Relaxed structures: Fm-3m TaC(100) on Pmc21 AlInN2(010) [wurtzite (10-10)]

5 cells of TaC(100) on 3 of AlInN2(010), with [011] along [100]; the film is strained by +4.4% and +2.2% in the plane and −0.8% along its normal. The learned potential PET-MAD placed the film on the substrate, for up to three pairs of terminations. DFT then relaxed up to 6 Å on each side of the interface, with the rest of the substrate held and the rest of the film rigid, and the same atoms of each slab alone.

The strained slab of Fm-3m TaC(100) alone (30 C and 30 Ta atoms), relaxed in r2SCAN+rVV10:
60
Lattice="3.288 0 0 0 16.1045 0 0 0 25.6" pbc="T T F"
C 1.639 2.062 7.245
C 1.639 5.283 7.245
C 1.639 8.504 7.245
C 1.639 11.725 7.245
C 1.639 14.946 7.245
Ta 3.283 0.452 7.426
Ta 3.283 3.673 7.426
Ta 3.283 6.894 7.426
Ta 3.283 10.115 7.426
Ta 3.283 13.336 7.426
C 3.283 0.452 9.474
Ta 1.639 2.062 9.525
C 3.283 3.673 9.474
Ta 1.639 5.283 9.525
C 3.283 6.894 9.474
Ta 1.639 8.504 9.525
C 3.283 10.115 9.474
Ta 1.639 11.725 9.525
C 3.283 13.336 9.474
Ta 1.639 14.946 9.525
Ta 3.284 0.453 11.672
C 1.64 2.064 11.712
Ta 3.284 3.674 11.672
C 1.64 5.285 11.712
Ta 3.284 6.895 11.672
C 1.64 8.506 11.712
Ta 3.284 10.116 11.672
C 1.64 11.727 11.712
Ta 3.284 13.337 11.672
C 1.64 14.948 11.712
C 3.283 0.452 13.9
Ta 1.639 2.063 13.9
C 3.283 3.673 13.9
Ta 1.639 5.284 13.9
C 3.283 6.894 13.9
Ta 1.639 8.505 13.9
C 3.283 10.115 13.9
Ta 1.639 11.725 13.9
C 3.283 13.336 13.9
Ta 1.639 14.946 13.9
Ta 3.285 0.451 16.058
C 1.641 2.063 16.126
Ta 3.285 3.672 16.058
C 1.641 5.284 16.126
Ta 3.285 6.893 16.058
C 1.641 8.505 16.126
Ta 3.285 10.114 16.058
C 1.641 11.725 16.126
Ta 3.285 13.335 16.058
C 1.641 14.946 16.126
Ta 1.644 2.066 18.166
Ta 1.644 5.287 18.166
Ta 1.644 8.508 18.166
Ta 1.644 11.729 18.166
Ta 1.644 14.95 18.166
C 3.287 0.453 18.37
C 3.287 3.674 18.37
C 3.287 6.895 18.37
C 3.287 10.116 18.37
C 3.287 13.337 18.37
